Relaxed structures: amorphous Hf86Si14 oxide

A learned potential made each cell by melting and quenching, and DFT then relaxed it at 0 K.

A cell of the glass, with its volume free (Hf29O68Si5), relaxed in r2SCAN+rVV10:
102
Lattice="11.017 0 0 0 11.017 0 0 0 11.017" pbc="T T T"
O 0.672 0 0.061
Hf 9.739 0.22 0.519
O 8.522 1.848 0.518
O 9.05 9.424 0.534
Hf 2.49 9.851 0.462
O 3.842 3.052 0.866
Si 0.247 5.335 0.946
O 4.474 9.443 0.991
O 1.887 5.223 1.161
O 4.331 6.703 1.271
O 10.436 4.011 1.501
Hf 8.946 7.539 1.526
Hf 8.361 3.671 1.581
O 3.298 0.469 1.653
O 10.798 6.681 1.685
O 6.325 3.936 1.853
O 8.205 5.654 1.921
Si 3.217 2.067 2.015
O 1.651 2.395 1.988
O 6.894 7.901 1.975
O 2.03 8.676 2
Hf 6.023 6.011 2.281
O 9.878 0.637 2.441
Hf 2.713 6.776 2.461
Hf 4.209 10.004 2.976
Hf 0.061 2.495 3.081
O 9.105 8.774 3.118
O 8.967 3.017 3.433
O 4.266 5.526 3.358
O 6.043 10.311 3.438
O 3.95 2.226 3.499
O 4.047 8.153 3.588
Hf 7.159 8.649 3.975
Hf 10.027 10.376 4.01
O 0.576 0.808 4.11
O 0.821 3.908 4.155
O 6.397 6.714 4.175
O 2.175 6.551 4.445
O 3.093 10.995 4.53
Si 3.669 1.471 4.93
Si 8.446 2.923 5
Hf 4.456 6.712 5.02
O 0.052 8.863 4.992
O 8.241 10.203 4.955
O 7.424 1.721 5.115
O 7.934 4.359 5.48
Hf 1.698 4.563 5.73
O 8.43 7.594 5.687
O 5.996 9.137 5.685
O 2.447 2.188 5.792
O 9.848 2.548 5.796
Hf 1.521 7.871 5.921
Hf 1.211 0.429 5.959
O 4.867 1.147 5.984
Hf 6.695 0.135 6.054
O 3.586 5.142 6.115
O 10.267 10.904 6.074
O 0.524 6.137 6.265
O 3.505 7.986 6.408
Hf 7.76 5.942 6.636
O 5.749 6.536 6.637
Hf 9.377 9.139 6.607
O 1.827 9.863 6.895
Si 10.412 2.703 7.314
O 0.419 3.945 7.292
O 7.677 9.819 7.524
O 4.699 3.261 7.621
Hf 5.942 8.504 7.624
O 0.455 1.447 7.654
O 6.778 1.201 7.841
Hf 4.561 5.188 7.937
O 4.727 10.177 7.944
O 9.309 5.609 8.035
O 1.408 7.621 8.04
Hf 4.766 1.467 8.276
O 6.634 4.923 8.265
Hf 0.355 5.91 8.331
O 7.519 7.378 8.332
O 9.261 2.749 8.403
O 9.998 8.668 8.368
Hf 3.005 8.911 8.358
O 2.252 5.055 8.57
O 4.568 7.399 8.757
O 3.04 2.202 9.325
Hf 1.351 1.171 9.469
Hf 7.855 1.885 9.482
O 2.637 10.614 9.492
O 8.848 0.132 9.644
Hf 7.894 5.727 9.623
Hf 8.403 9.044 9.563
O 6.407 9.016 9.871
O 5.823 2.054 10.007
O 4.236 4.779 9.959
Hf 2.332 4.037 10.322
O 0.202 5.388 10.325
O 0.776 2.772 10.367
O 2.947 8.26 10.35
O 7.728 3.881 10.538
O 8.874 7.219 10.541
Hf 5.006 7.863 10.777
O 6.281 6.043 10.934
Hf 5.577 3.802 10.986

A cell of the glass, with its volume free (Hf29O68Si5), relaxed in r2SCAN+rVV10:
102
Lattice="10.8093 0 0 0 10.8093 0 0 0 10.8093" pbc="T T T"
O 4.314 3.655 0.132
O 1.698 3.99 0.166
Si 3.133 4.725 0.344
O 6.309 7.924 0.267
O 10.057 10.795 0.349
Si 8.799 9.804 0.446
O 1.05 6.692 0.625
Hf 3.923 10.453 0.583
Hf 10.776 4.976 0.839
O 7.869 4.428 0.921
Hf 7.74 6.482 0.888
O 7.499 10.613 0.943
Si 6.929 1.317 1.09
Hf 4.427 7.329 1.137
Hf 0.576 1.374 1.163
O 5.72 5.604 1.226
O 5.318 1.101 1.365
Hf 0.442 8.524 1.543
O 9.174 8.568 1.455
O 10.193 3.102 1.568
O 3.268 5.489 1.841
O 4.963 9.158 1.887
O 9.426 5.831 2.183
O 7.641 1.96 2.447
O 3.269 0.045 2.453
O 2.366 8.241 2.467
O 0.652 10.358 2.464
O 1.71 2.07 2.57
Hf 8.644 3.935 2.819
O 7.387 7.194 2.832
O 1.022 4.863 3.008
Hf 5.024 4.971 3.102
O 4.094 3.089 3.168
O 4.739 7.011 3.223
Hf 4.712 1.15 3.364
O 6.782 4.243 3.517
O 0.177 7.625 3.457
Hf 2.017 6.544 3.641
Hf 6.115 8.648 3.573
O 6.39 10.725 3.662
Hf 2.11 9.919 3.846
Hf 2.138 3.383 3.855
Hf 9.103 7.154 4.009
Hf 7.614 1.377 4.533
O 9.235 2.708 4.479
O 3.302 5.145 4.454
O 9.12 5.283 4.632
O 3.422 0.434 4.835
O 7.831 8.597 4.819
O 5.724 1.937 4.98
O 2.515 8.251 5.191
O 5.258 8.686 5.313
O 8.927 0.152 5.388
O 1.443 2.251 5.404
O 0.908 10.313 5.456
O 1.286 6.063 5.653
O 9.874 7.954 5.974
O 3.778 3.265 6.107
Hf 10.632 1.037 6.159
Hf 8.822 4.043 6.184
O 6.914 4.831 6.191
Hf 3.066 1.385 6.541
O 7.658 2.373 6.47
Hf 5.796 3.188 6.644
Hf 2.951 5.218 6.578
O 4.738 6.12 6.571
Hf 0.94 7.948 6.598
Hf 8.474 9.295 6.616
Hf 4.109 8.225 6.749
O 10.295 2.949 7.156
O 3.992 10.26 7.312
O 6.718 10.307 7.595
O 2.613 6.99 7.657
O 10.001 10.515 7.67
O 1.461 1.189 7.781
O 4.899 1.646 7.77
O 8.789 5.428 7.781
Hf 6.513 6.078 7.796
O 7.664 7.837 7.769
Si 5.287 0.111 8.071
O 2.326 4.129 8.102
O 1.625 9.156 8.133
O 5.805 4.14 8.435
O 0.188 6.88 8.38
O 5.241 7.777 8.362
Hf 0.775 3.137 8.692
Si 9.788 5.954 8.952
Hf 0.568 10.592 9.251
Hf 6.636 8.832 9.351
O 10.452 4.563 9.565
Hf 1.958 7.513 9.604
O 5.278 10.471 9.657
O 6.932 5.889 9.755
O 8.536 9.264 9.771
O 0.248 1.765 9.965
O 3.398 6.09 10.262
O 9.353 6.505 10.412
O 0.665 8.902 10.385
Hf 6.206 4.078 10.453
O 7.009 2.221 10.583
O 3.377 8.622 10.647
O 2.119 0.363 10.804
